Relaxed crystal structures

TaHSe2 (R3m), relaxed in optB86b-vdW:
{"group": "R3m", "cell": {"a": 3.424, "c": 20.035}, "sites": [["Ta", "3a", 0, 0, 0], ["H", "3a", 0, 0, 0.3331], ["Se", "3a", 0, 0, 0.5786], ["Se", "3a", 0, 0, 0.7546]]}

GaSe (R3m), relaxed in optB86b-vdW:
{"group": "R3m", "cell": {"a": 3.789, "c": 24.038}, "sites": [["Ga", "3a", 0, 0, 0], ["Ga", "3a", 0, 0, 0.102], ["Se", "3a", 0, 0, 0.8178], ["Se", "3a", 0, 0, 0.6174]]}

GaAlAs2 (R3m), relaxed in optB86b-vdW:
{"group": "R3m", "cell": {"a": 4.03, "c": 19.739}, "sites": [["Al", "3a", 0, 0, 0], ["Ga", "3a", 0, 0, 0.5005], ["As", "3a", 0, 0, 0.125], ["As", "3a", 0, 0, 0.6258]]}

Ge2SeS (R3m), relaxed in optB86b-vdW:
{"group": "R3m", "cell": {"a": 3.874, "c": 19.961}, "sites": [["Ge", "3a", 0, 0, 0], ["Ge", "3a", 0, 0, 0.4934], ["S", "3a", 0, 0, 0.7304], ["Se", "3a", 0, 0, 0.2318]]}

InSe (R3m), relaxed in optB86b-vdW:
{"group": "R3m", "cell": {"a": 4.046, "c": 25.137}, "sites": [["In", "3a", 0, 0, 0], ["In", "3a", 0, 0, 0.1113], ["Se", "3a", 0, 0, 0.8293], ["Se", "3a", 0, 0, 0.6153]]}

Al2SbAs (R3m), relaxed in optB86b-vdW:
{"group": "R3m", "cell": {"a": 4.201, "c": 20.628}, "sites": [["Al", "3a", 0, 0, 0], ["Al", "3a", 0, 0, 0.4893], ["As", "3a", 0, 0, 0.1199], ["Sb", "3a", 0, 0, 0.6187]]}

CdZnSe2 (R3m), relaxed in optB86b-vdW:
{"group": "R3m", "cell": {"a": 4.167, "c": 20.634}, "sites": [["Zn", "3a", 0, 0, 0], ["Cd", "3a", 0, 0, 0.5025], ["Se", "3a", 0, 0, 0.119], ["Se", "3a", 0, 0, 0.6307]]}

GaAlAs2 (P-4m2), relaxed in optB86b-vdW:
{"group": "P-4m2", "cell": {"a": 4.032, "c": 5.691}, "sites": [["Al", "1a", 0, 0, 0], ["Ga", "1c", 0.5, 0.5, 0.5], ["As", "2g", 0, 0.5, 0.2486]]}

GaAlAs2 (I-42d), relaxed in optB86b-vdW:
{"group": "I-42d", "cell": {"a": 5.696, "c": 11.401}, "sites": [["Al", "4a", 0, 0, 0], ["Ga", "4b", 0, 0, 0.5], ["As", "8d", 0.2489, 0.25, 0.125]]}
